Relaxed structures from a DFT study of N on Si's site next to Zn on Si's site in Si (Fd-3m)

They can include metastable forms and reference structures, such as a clean host or a free molecule. Learned potentials proposed many of the starting structures, and made any amorphous part.

A periodic cell (NSi254Zn, charge -1), relaxed in DD-r2SCAN (8.5% exact exchange):
256
Lattice="-10.8755 10.8755 10.8755 10.8755 -10.8755 10.8755 10.8755 10.8755 -10.8755" pbc="T T T"
Si 9.513 9.515 -9.514
Si 8.154 10.877 -8.154
Si 14.949 6.799 -6.793
Si 12.226 9.509 -6.793
Si 8.141 8.152 -5.444
Si 13.59 8.158 -5.43
Si 5.45 10.879 -5.422
Si 5.429 16.303 -5.419
Si 6.787 6.785 -4.087
Si 12.225 6.795 -4.074
Si 4.078 9.517 -4.076
Si 9.502 9.51 -4.086
Si 4.083 14.946 -4.065
Si 6.822 12.232 -4.048
Si 16.309 2.724 -2.714
Si 8.149 5.434 -2.723
Si 13.596 5.439 -2.717
Si 5.437 8.153 -2.722
Si 10.856 8.164 -2.728
Si 2.716 10.877 -2.717
Si 8.199 10.875 -2.675
Si 5.441 13.588 -2.704
Si 14.949 1.364 -1.357
Si 20.385 1.362 -1.353
Si 1.355 4.083 -1.353
Si 6.787 4.069 -1.371
Si 12.225 4.082 -1.361
Si 4.076 6.786 -1.37
Si 9.511 6.792 -1.364
Si 6.8 9.513 -1.357
Si 12.227 9.487 -1.36
Si 4.077 12.232 -1.353
Si 14.926 6.812 -1.344
Si -0.001 0 0.002
Si 2.718 2.718 0.002
Si 8.141 2.712 -0.004
Si 13.59 2.726 0.001
Si 5.437 5.434 -0.003
Si 10.856 5.428 0.008
Si 2.715 8.15 -0.006
Si 8.158 8.154 -0.002
Si 13.558 8.164 0.007
Si 5.438 10.872 0.004
Si 2.714 13.61 -0.013
Si 0.005 16.327 -0.004
Si 12.227 6.796 1.331
Si 4.081 -1.364 1.362
Si 9.513 -1.358 1.359
Si 14.957 -1.357 1.355
Si 1.362 1.356 1.363
Si 6.789 1.357 1.36
Si 12.226 1.363 1.353
Si 17.669 1.363 1.363
Si -1.359 4.077 1.366
Si 4.078 4.08 1.361
Si 9.502 4.07 1.354
Si 14.95 4.089 1.362
Si 1.354 6.799 1.363
Si 6.8 6.799 1.357
Si 4.075 9.512 1.355
Si 9.52 9.514 1.358
Si 1.355 12.242 1.353
Si 6.8 12.232 1.364
Si -1.353 14.966 1.354
Si 4.076 14.955 1.359
Si 1.361 17.679 1.36
Si 10.875 -2.718 2.719
Si 2.721 -0.004 2.724
Si 8.154 0.002 2.721
Si 13.597 0.004 2.716
Si 0.001 2.716 2.721
Si 5.45 2.734 2.723
Si 10.874 2.725 2.718
Si 16.311 2.726 2.723
Si 2.716 5.439 2.721
Si 8.199 5.481 2.718
Si 13.597 5.462 2.715
Si -0.009 8.158 2.723
Si 5.438 8.16 2.716
Si 10.986 8.264 2.693
Si 2.713 10.872 2.716
Si 8.165 10.879 2.723
Si -0.008 13.594 2.718
Si 5.435 13.594 2.719
Si 2.716 16.314 2.721
Si -0.017 19.019 2.723
Si 9.51 -4.073 4.082
Si 6.794 -1.356 4.083
Si 12.237 -1.357 4.075
Si 17.665 -1.36 4.076
Si -1.359 1.359 4.084
Si 4.084 1.367 4.082
Si 9.517 1.365 4.078
Si 14.959 1.363 4.086
Si -4.078 4.082 4.087
Si 1.359 4.076 4.084
Si 6.822 4.108 4.076
Si 12.244 4.092 4.068
Si -1.365 6.795 4.087
Si 4.077 6.804 4.076
Si 9.591 6.874 4.062
Si -4.078 9.487 4.086
Si 1.355 9.509 4.086
Si 6.8 9.52 4.076
Si -1.374 12.225 4.068
Si 4.074 12.231 4.075
Si 1.353 14.952 4.078
Si 6.79 14.958 4.082
Si -1.391 17.646 4.076
Si 5.433 -5.433 5.444
Si 10.864 -5.426 5.448
Si 8.151 -2.716 5.444
Si 13.593 -2.718 5.438
Si -0.001 -0.001 5.445
Si 5.435 0.003 5.445
Si 10.877 0.002 5.435
Si -2.716 2.719 5.448
Si 2.718 2.719 5.445
Si 8.16 2.729 5.438
Si 13.594 2.725 5.438
Si -0.002 5.433 5.448
Si 5.441 5.452 5.431
Si 10.889 5.462 5.424
Si 8.172 8.166 5.428
Si -0.008 10.875 5.438
Si 5.435 10.875 5.438
Si -2.744 13.58 5.424
Si 2.716 13.592 5.436
Si 8.144 13.604 5.448
Si -0.011 16.309 5.438
Si 2.714 8.143 5.453
Si -2.71 8.164 5.457
Si 12.25 6.874 6.721
Si -4.157 12.219 6.721
Si 9.505 -6.788 6.807
Si 6.786 -4.068 6.808
Si 12.231 -4.073 6.802
Si 4.075 -1.357 6.809
Si 9.516 -1.354 6.796
Si 1.368 1.349 6.811
Si 6.798 1.368 6.802
Si 12.234 1.365 6.796
Si -1.35 4.068 6.816
Si 4.083 4.091 6.789
Si 9.525 4.097 6.787
Si -4.074 6.792 6.801
Si 1.361 6.771 6.828
Si 6.808 6.806 6.789
Si -1.353 9.51 6.81
Si 4.076 9.515 6.799
Si 9.545 9.525 6.768
Si 1.353 12.234 6.796
Si 6.79 12.238 6.802
Si -1.379 14.943 6.787
Si 4.071 14.952 6.796
Si 13.59 -5.455 8.14
Si 5.429 2.737 8.147
Si 13.594 5.481 8.114
Si 10.885 8.166 8.14
Si -2.764 10.875 8.114
Si 8.173 10.878 8.14
Si -5.449 13.584 8.14
Si 10.864 -8.147 8.169
Si 8.147 -5.43 8.165
Si 5.43 -2.713 8.177
Si 10.869 -2.716 8.162
Si 2.722 -0.004 8.182
Si 8.154 -0.003 8.159
Si 0.013 2.704 8.181
Si 10.874 2.729 8.152
Si -2.716 5.434 8.163
Si 2.718 5.394 8.2
Si 8.159 5.444 8.153
Si -5.437 8.154 8.154
Si 0.005 8.152 8.171
Si 5.44 8.156 8.153
Si 2.716 10.877 8.158
Si -0.011 13.594 8.153
Si 6.786 -6.786 9.526
Si 9.504 -4.068 9.526
Si 12.23 -1.356 9.518
Si 6.781 -1.333 9.532
Si 4.106 1.366 9.515
Si 9.511 1.368 9.515
Si -4.068 4.069 9.525
Si 6.801 4.081 9.511
Si 12.237 4.108 9.49
Si -6.796 6.799 9.512
Si -1.352 6.785 9.525
Si 4.08 6.793 9.518
Si 9.524 6.806 9.504
Si -9.515 9.52 9.513
Si -4.081 9.513 9.512
Si 1.361 9.516 9.523
Si 6.807 9.517 9.506
Si -6.803 12.232 9.513
Si -1.391 12.232 9.49
Si -1.284 1.343 9.594
Si 1.374 4.002 9.594
Si 8.151 -8.151 10.879
Si 5.43 -5.418 10.882
Si 10.869 -5.433 10.879
Si 8.135 -2.713 10.882
Si 5.43 0.035 10.883
Si 10.867 0.003 10.877
Si -2.703 2.708 10.886
Si 8.165 2.737 10.884
Si -5.435 5.434 10.875
Si 0.009 5.421 10.886
Si 5.439 5.435 10.874
Si -8.155 8.16 10.875
Si -2.717 8.153 10.875
Si 2.721 8.155 10.879
Si 8.159 8.156 10.872
Si -5.442 10.872 10.875
Si -0.017 10.879 10.862
Si 5.443 10.878 10.869
Si 0.11 -0.026 10.984
Si 2.744 2.607 10.984
Zn 4.131 -1.414 12.181
Si 9.504 -1.357 12.237
Si 6.797 1.366 12.206
Si -1.331 4.048 12.245
Si 4.079 4.073 12.233
Si -4.069 6.786 12.237
Si 1.361 6.793 12.24
Si 6.794 6.793 12.233
Si 6.781 -4.063 12.261
Si 1.536 1.182 12.537
Si 8.154 -5.436 13.592
Si 5.429 -2.712 13.63
Si 8.131 -0.004 13.591
Si 5.329 2.607 13.569
Si 0.035 2.683 13.616
Si -2.703 5.42 13.598
Si 2.714 5.428 13.598
Si 8.112 5.394 13.594
Si -5.432 8.15 13.597
Si 5.433 8.155 13.592
N 2.466 0.251 13.846
Si 1.536 -1.058 14.777
Si 3.775 1.182 14.777
Si 6.719 4.002 14.938
Si 4.106 -4.08 14.961
Si -1.37 1.375 14.97
Si 1.343 4.087 14.97
Si 4.073 6.793 14.951
Si 2.744 -2.611 16.202
Si 5.329 -0.026 16.202
Si 0.035 0.021 16.278
Si 2.697 2.683 16.278
Si 5.427 5.42 16.303
Si 4.068 4.048 17.643
Si 4.079 -1.361 17.668
Si 1.343 1.375 17.682
Si 2.714 0.003 19.023

A periodic cell (NSi254Zn, net moment 1 μB), relaxed in r2SCAN:
256
Lattice="-10.8885 10.8885 10.8885 10.8885 -10.8885 10.8885 10.8885 10.8885 -10.8885" pbc="T T T"
Si 9.531 9.532 -9.53
Si 10.886 8.165 -8.166
Si 9.526 6.803 -6.803
Si 6.805 9.529 -6.805
Si 13.62 8.139 -5.473
Si 5.443 5.431 -5.43
Si 8.167 8.165 -5.445
Si 5.443 10.892 -5.444
Si 4.08 4.063 -4.061
Si 9.518 4.078 -4.078
Si 6.805 6.802 -4.079
Si 12.245 6.807 -4.092
Si 4.083 9.53 -4.084
Si 9.568 9.527 -4.126
Si 6.81 12.252 -4.087
Si 4.083 15.017 -4.039
Si 5.434 2.688 -2.684
Si 10.871 2.714 -2.713
Si 16.328 2.726 -2.728
Si 8.157 5.434 -2.714
Si 13.604 5.444 -2.729
Si 5.445 8.167 -2.723
Si 10.886 8.162 -2.727
Si 2.721 10.891 -2.722
Si 8.19 10.887 -2.748
Si 5.444 13.614 -2.72
Si 2.733 16.406 -2.646
Si 14.97 1.363 -1.363
Si 20.402 1.372 -1.37
Si 6.794 4.07 -1.35
Si 12.241 4.08 -1.363
Si 4.083 6.807 -1.36
Si 9.521 6.8 -1.363
Si 6.818 9.529 -1.376
Si 4.082 12.251 -1.36
Si 4.056 1.321 -1.314
Si 9.505 1.351 -1.346
Si 1.371 14.993 -1.346
Si 10.886 -0.001 0.005
Si 16.33 0 0.001
Si 2.705 2.736 -0.013
Si 8.095 2.656 0.014
Si 13.609 2.725 -0.002
Si 5.44 5.443 0.004
Si 10.862 5.421 0.001
Si 2.721 8.168 0.001
Si 8.165 8.166 -0.002
Si 13.604 8.161 -0.005
Si 5.449 10.888 -0.006
Si 2.722 13.613 0.005
Si 0.066 16.404 0.014
Si 5.156 -0.174 0.186
N 3.889 -1.168 1.171
Si 1.399 1.322 1.335
Si 9.522 -1.351 1.37
Si 14.969 -1.362 1.364
Si 6.704 1.263 1.386
Si 12.249 1.367 1.362
Si 17.691 1.364 1.361
Si 9.488 4.046 1.362
Si -1.344 4.065 1.357
Si 4.078 4.079 1.359
Si 14.971 4.087 1.359
Si 1.358 6.807 1.361
Si 6.804 6.805 1.363
Si 12.236 6.794 1.357
Si 4.083 9.529 1.364
Si 9.529 9.527 1.357
Si 1.355 12.249 1.363
Si 6.802 12.249 1.361
Si -1.325 15.011 1.362
Si 4.072 14.977 1.37
Si 1.458 17.795 1.386
Si 2.896 -0.175 2.435
Si 10.886 -2.717 2.722
Si 16.33 -2.726 2.727
Zn 5.334 -2.612 2.671
Si 8.187 0.032 2.742
Si 13.611 0.01 2.729
Si 19.055 0.001 2.719
Si 0.031 2.69 2.714
Si 5.445 2.724 2.723
Si 10.903 2.743 2.725
Si 16.331 2.726 2.723
Si -2.712 5.433 2.721
Si 2.721 5.443 2.719
Si 8.166 5.443 2.725
Si 13.615 5.453 2.722
Si -0.005 8.167 2.723
Si 5.447 8.168 2.727
Si 10.888 8.165 2.721
Si 2.711 10.888 2.729
Si 8.166 10.888 2.719
Si -0.021 13.595 2.725
Si 5.439 13.612 2.722
Si -2.722 16.333 2.725
Si 2.689 16.312 2.742
Si 1.464 -1.385 3.974
Si 6.821 -1.34 4.019
Si 4.107 1.258 3.973
Si 4.062 17.678 4.02
Si 9.527 -4.076 4.088
Si 14.971 -4.091 4.091
Si 12.249 -1.354 4.084
Si -1.347 1.353 4.074
Si 9.55 1.392 4.081
Si 14.969 1.38 4.098
Si -4.08 4.082 4.085
Si 1.368 4.068 4.074
Si 6.807 4.084 4.085
Si 12.26 4.102 4.089
Si -1.36 6.802 4.085
Si 4.081 6.805 4.083
Si 9.532 6.806 4.088
Si 1.342 9.529 4.098
Si 6.813 9.527 4.091
Si -1.381 12.239 4.089
Si 4.076 12.25 4.084
Si 9.524 12.249 4.082
Si 1.329 14.948 4.081
Si -4.084 14.966 4.088
Si 6.798 14.971 4.088
Si 10.888 -5.441 5.442
Si 8.145 -2.702 5.415
Si 13.609 -2.719 5.442
Si 0.07 -0.013 5.37
Si 5.471 -0.01 5.416
Si 10.888 0.01 5.445
Si -2.713 2.717 5.44
Si 2.735 2.651 5.37
Si 8.172 2.73 5.447
Si -5.443 5.447 5.449
Si 0.004 5.434 5.44
Si 5.445 5.443 5.443
Si -2.725 8.164 5.449
Si 2.717 8.167 5.444
Si -5.449 10.885 5.45
Si 5.441 10.889 5.442
Si 10.886 10.888 5.442
Si 2.711 13.61 5.445
Si 8.162 13.611 5.442
Si -0.009 16.326 5.447
Si 13.614 2.753 5.471
Si 10.898 5.454 5.457
Si 8.179 8.167 5.458
Si -0.032 10.885 5.471
Si -2.733 13.601 5.457
Si 9.521 -6.799 6.799
Si 6.798 -4.076 6.78
Si 12.248 -4.08 6.803
Si 4.094 -1.373 6.767
Si 9.521 -1.36 6.793
Si 1.374 1.348 6.78
Si 6.803 1.365 6.796
Si 12.251 1.373 6.811
Si 4.083 4.042 6.762
Si -1.36 4.082 6.805
Si 9.532 4.092 6.81
Si -4.084 6.806 6.81
Si 1.358 6.8 6.801
Si 6.808 6.805 6.809
Si 12.259 6.818 6.825
Si -6.811 9.532 6.816
Si -1.407 9.527 6.85
Si 4.08 9.527 6.805
Si 9.547 9.53 6.828
Si -4.096 12.24 6.825
Si 1.349 12.247 6.811
Si 6.801 12.25 6.803
Si 4.082 14.978 6.793
Si 2.733 -0.012 8.144
Si 2.723 5.42 8.14
Si 10.88 -8.158 8.16
Si 8.156 -5.434 8.152
Si 13.609 -5.439 8.165
Si 5.443 -2.721 8.153
Si 10.884 -2.718 8.16
Si 8.166 0.006 8.159
Si 0.007 2.714 8.151
Si 5.448 2.724 8.161
Si 10.896 2.739 8.175
Si -2.724 5.446 8.172
Si 8.176 5.453 8.174
Si -5.445 8.166 8.173
Si -0.004 8.166 8.169
Si 5.443 8.165 8.165
Si 10.922 8.176 8.204
Si -2.796 10.877 8.242
Si 2.719 10.889 8.167
Si 8.161 10.889 8.164
Si 6.801 -6.798 9.519
Si 12.238 -6.792 9.518
Si 4.08 -4.081 9.518
Si 9.52 -4.079 9.519
Si 1.365 -1.363 9.515
Si 6.803 -1.358 9.518
Si 12.247 -1.36 9.526
Si -1.357 1.362 9.519
Si 4.085 1.357 9.515
Si 9.53 1.369 9.525
Si -4.088 4.086 9.53
Si 1.36 4.079 9.519
Si 6.81 4.089 9.526
Si -1.365 6.81 9.53
Si 4.081 6.792 9.513
Si 9.54 6.816 9.538
Si 1.359 9.528 9.529
Si 6.803 9.527 9.529
Si -6.789 6.918 9.635
Si -4.196 9.511 9.635
Si -9.488 9.554 9.574
Si 10.874 -10.872 10.875
Si 8.159 -8.16 10.885
Si 5.441 -5.441 10.883
Si 10.881 -5.438 10.885
Si 8.162 -2.719 10.883
Si 0.002 -0.001 10.882
Si 5.449 0.006 10.884
Si 10.885 0.001 10.886
Si -2.725 2.726 10.889
Si 2.722 2.719 10.882
Si 8.189 2.748 10.889
Si -0.004 5.447 10.889
Si 5.444 5.445 10.887
Si -5.447 5.457 10.908
Si -2.735 8.169 10.908
Si 2.722 8.161 10.882
Si 8.167 8.17 10.892
Si -7.993 8.453 11.074
Si 6.811 -4.09 12.246
Si 4.084 -1.363 12.245
Si 9.523 -1.361 12.248
Si 1.361 1.361 12.246
Si 6.816 1.374 12.245
Si 4.083 4.081 12.246
Si -4.078 6.799 12.243
Si 1.361 6.808 12.249
Si -1.367 4.088 12.251
Si 6.805 6.806 12.251
Si 5.447 -2.726 13.609
Si 2.723 -0.001 13.609
Si 8.157 -0.005 13.61
Si -0.002 2.724 13.612
Si 5.445 2.722 13.61
Si 2.722 5.444 13.608
Si -2.737 5.459 13.624
Si 4.086 -4.078 14.974
Si 1.362 -1.362 14.972
Si 6.8 -1.365 14.974
Si 4.083 1.36 14.972
Si 1.361 4.086 14.97
Si 2.725 -2.718 16.338
Si 2.722 2.724 16.331
Si -5.465 5.465 16.303
Si 1.351 1.37 17.685
Si 2.706 0.015 19.049

A periodic cell (NSi254Zn, charge -1), relaxed in r2SCAN:
256
Lattice="-10.8885 10.8885 10.8885 10.8885 -10.8885 10.8885 10.8885 10.8885 -10.8885" pbc="T T T"
Si 9.524 9.526 -9.526
Si 8.164 10.89 -8.164
Si 14.967 6.807 -6.801
Si 12.241 9.521 -6.801
Si 8.151 8.162 -5.45
Si 13.606 8.167 -5.436
Si 5.456 10.892 -5.429
Si 5.435 16.323 -5.426
Si 6.796 6.793 -4.092
Si 12.24 6.804 -4.078
Si 4.083 9.529 -4.081
Si 9.514 9.522 -4.091
Si 6.83 12.247 -4.053
Si 4.088 14.964 -4.07
Si 16.328 2.727 -2.717
Si 8.159 5.44 -2.726
Si 13.612 5.446 -2.72
Si 5.444 8.162 -2.725
Si 10.869 8.174 -2.731
Si 2.719 10.89 -2.721
Si 8.208 10.887 -2.678
Si 5.447 13.604 -2.708
Si 14.967 1.365 -1.359
Si 20.41 1.364 -1.355
Si 1.357 4.088 -1.355
Si 6.796 4.074 -1.373
Si 12.24 4.087 -1.362
Si 4.081 6.795 -1.371
Si 9.523 6.8 -1.366
Si 6.808 9.525 -1.359
Si 12.242 9.498 -1.361
Si 4.082 12.247 -1.354
Si 14.945 6.82 -1.345
Si -0.001 0 0.002
Si 2.721 2.722 0.002
Si 8.151 2.715 -0.004
Si 13.606 2.729 0.001
Si 5.444 5.441 -0.003
Si 10.869 5.435 0.008
Si 2.718 8.16 -0.006
Si 8.168 8.164 -0.002
Si 13.576 8.174 0.008
Si 5.444 10.885 0.004
Si 2.717 13.626 -0.013
Si 0.005 16.346 -0.004
Si 12.242 6.805 1.333
Si 4.086 -1.366 1.364
Si 9.525 -1.36 1.361
Si 14.975 -1.359 1.357
Si 1.363 1.357 1.364
Si 6.797 1.358 1.361
Si 12.241 1.364 1.355
Si 17.69 1.365 1.365
Si -1.361 4.082 1.367
Si 4.083 4.085 1.363
Si 9.514 4.075 1.356
Si 14.968 4.094 1.364
Si 1.356 6.807 1.365
Si 6.808 6.807 1.359
Si 4.08 9.523 1.357
Si 9.531 9.525 1.36
Si 6.808 12.247 1.366
Si 1.356 12.257 1.355
Si -1.354 14.984 1.356
Si 4.08 14.973 1.361
Si 1.362 17.7 1.361
Si 10.888 -2.721 2.722
Si 2.724 -0.004 2.727
Si 8.164 0.002 2.724
Si 13.613 0.004 2.719
Si 0.001 2.719 2.724
Si 5.456 2.737 2.726
Si 10.887 2.729 2.722
Si 16.33 2.729 2.726
Si 2.719 5.445 2.725
Si 8.208 5.487 2.722
Si 13.613 5.469 2.718
Si -0.009 8.167 2.726
Si 5.444 8.169 2.719
Si 10.999 8.274 2.697
Si 2.716 10.885 2.719
Si 8.174 10.892 2.726
Si -0.008 13.61 2.722
Si 5.442 13.61 2.722
Si 2.719 16.334 2.724
Si -0.017 19.041 2.726
Si 9.521 -4.078 4.086
Si 6.802 -1.358 4.088
Si 12.252 -1.358 4.08
Si 17.686 -1.361 4.081
Si -1.361 1.36 4.089
Si 4.089 1.368 4.087
Si 9.528 1.366 4.083
Si 14.977 1.364 4.091
Si -4.083 4.087 4.092
Si 1.36 4.081 4.089
Si 6.83 4.113 4.081
Si 12.259 4.096 4.073
Si -1.367 6.804 4.092
Si 4.082 6.812 4.081
Si 9.602 6.882 4.067
Si -4.084 9.498 4.09
Si 1.356 9.521 4.091
Si 6.808 9.532 4.081
Si -1.376 12.239 4.073
Si 4.079 12.246 4.08
Si 1.354 14.97 4.083
Si 6.798 14.976 4.086
Si -1.392 17.667 4.081
Si 13.61 -2.721 5.444
Si 10.89 0.002 5.442
Si 8.17 2.732 5.445
Si 13.61 2.729 5.445
Si 5.447 5.458 5.438
Si 10.902 5.468 5.43
Si 8.182 8.176 5.434
Si -0.008 10.888 5.445
Si 5.442 10.888 5.444
Si -2.747 13.596 5.43
Si 2.719 13.608 5.442
Si -0.011 16.328 5.445
Si 5.44 -5.44 5.45
Si 10.877 -5.433 5.454
Si 8.16 -2.719 5.45
Si -0.001 -0.001 5.451
Si 5.442 0.003 5.452
Si -2.719 2.722 5.455
Si 2.722 2.722 5.451
Si -0.002 5.44 5.455
Si -2.714 8.174 5.463
Si 2.717 8.153 5.46
Si 8.153 13.62 5.454
Si 12.264 6.882 6.729
Si -4.162 12.233 6.729
Si 9.517 -6.796 6.815
Si 6.794 -4.073 6.816
Si 12.245 -4.078 6.81
Si 4.08 -1.359 6.817
Si 9.528 -1.355 6.804
Si 1.37 1.351 6.819
Si 6.806 1.37 6.81
Si 12.249 1.366 6.804
Si -1.352 4.073 6.824
Si 4.088 4.096 6.798
Si 9.536 4.101 6.795
Si -4.079 6.8 6.809
Si 1.363 6.779 6.836
Si 6.816 6.814 6.797
Si -1.354 9.522 6.818
Si 4.081 9.526 6.807
Si 9.556 9.537 6.776
Si 1.354 12.249 6.804
Si 6.798 12.252 6.81
Si -1.381 14.961 6.795
Si 4.076 14.97 6.804
Si 13.606 -5.461 8.15
Si 13.61 5.487 8.124
Si 10.898 8.176 8.15
Si -2.767 10.887 8.124
Si 8.182 10.891 8.15
Si -5.455 13.6 8.15
Si 10.877 -8.157 8.178
Si 8.157 -5.436 8.175
Si 5.437 -2.716 8.187
Si 10.882 -2.719 8.171
Si 2.725 -0.004 8.192
Si 8.163 -0.003 8.168
Si 0.013 2.708 8.191
Si 5.435 2.74 8.157
Si 10.887 2.732 8.162
Si -2.719 5.44 8.173
Si 2.722 5.401 8.21
Si 8.169 5.45 8.163
Si -5.444 8.164 8.164
Si 0.005 8.162 8.181
Si 5.447 8.165 8.163
Si 2.719 10.89 8.168
Si -0.011 13.611 8.162
Si 6.794 -6.795 9.538
Si 9.515 -4.073 9.538
Si 12.244 -1.358 9.53
Si 6.789 -1.335 9.543
Si 4.111 1.367 9.527
Si 9.522 1.37 9.526
Si -4.073 4.074 9.536
Si 6.809 4.086 9.523
Si 12.251 4.113 9.501
Si -6.804 6.807 9.524
Si -1.354 6.793 9.536
Si 4.085 6.801 9.529
Si 9.535 6.814 9.516
Si -9.526 9.532 9.524
Si -4.086 9.525 9.524
Si 1.362 9.527 9.534
Si 6.815 9.529 9.517
Si -6.811 12.247 9.524
Si -1.392 12.247 9.501
Si -1.286 1.345 9.605
Si 1.376 4.007 9.605
Si 8.16 -8.161 10.892
Si 5.437 -5.424 10.895
Si 10.882 -5.44 10.892
Si 8.145 -2.716 10.895
Si 5.435 0.033 10.896
Si 10.88 0.003 10.89
Si -2.706 2.711 10.899
Si 8.174 2.74 10.897
Si -5.442 5.441 10.888
Si 0.009 5.427 10.899
Si 5.445 5.441 10.887
Si -8.165 8.169 10.888
Si -2.72 8.162 10.888
Si 2.724 8.165 10.892
Si 8.169 8.165 10.885
Si -5.449 10.885 10.888
Si -0.017 10.892 10.875
Si 5.45 10.891 10.882
Si 0.11 -0.026 10.997
Si 2.747 2.611 10.997
Zn 4.143 -1.422 12.189
Si 6.805 1.367 12.221
Si 4.084 4.078 12.248
Si 6.802 6.801 12.247
Si 6.789 -4.068 12.276
Si 9.515 -1.359 12.252
Si -1.333 4.054 12.259
Si -4.074 6.795 12.251
Si 1.362 6.801 12.254
Si 1.537 1.184 12.551
Si 8.163 -5.443 13.608
Si 5.435 -2.715 13.644
Si 8.14 -0.004 13.607
Si 5.335 2.611 13.585
Si 0.034 2.686 13.632
Si -2.706 5.427 13.614
Si 2.717 5.435 13.614
Si 8.122 5.401 13.61
Si -5.439 8.16 13.614
Si 5.44 8.165 13.608
N 2.469 0.252 13.863
Si 1.537 -1.06 14.795
Si 3.78 1.184 14.795
Si 4.111 -4.084 14.979
Si -1.372 1.376 14.987
Si 6.727 4.007 14.956
Si 1.344 4.092 14.987
Si 4.078 6.801 14.969
Si 2.747 -2.614 16.222
Si 5.335 -0.026 16.222
Si 0.034 0.021 16.297
Si 2.7 2.686 16.297
Si 5.433 5.427 16.323
Si 4.084 -1.363 17.689
Si 1.344 1.376 17.704
Si 4.073 4.054 17.665
Si 2.717 0.003 19.046
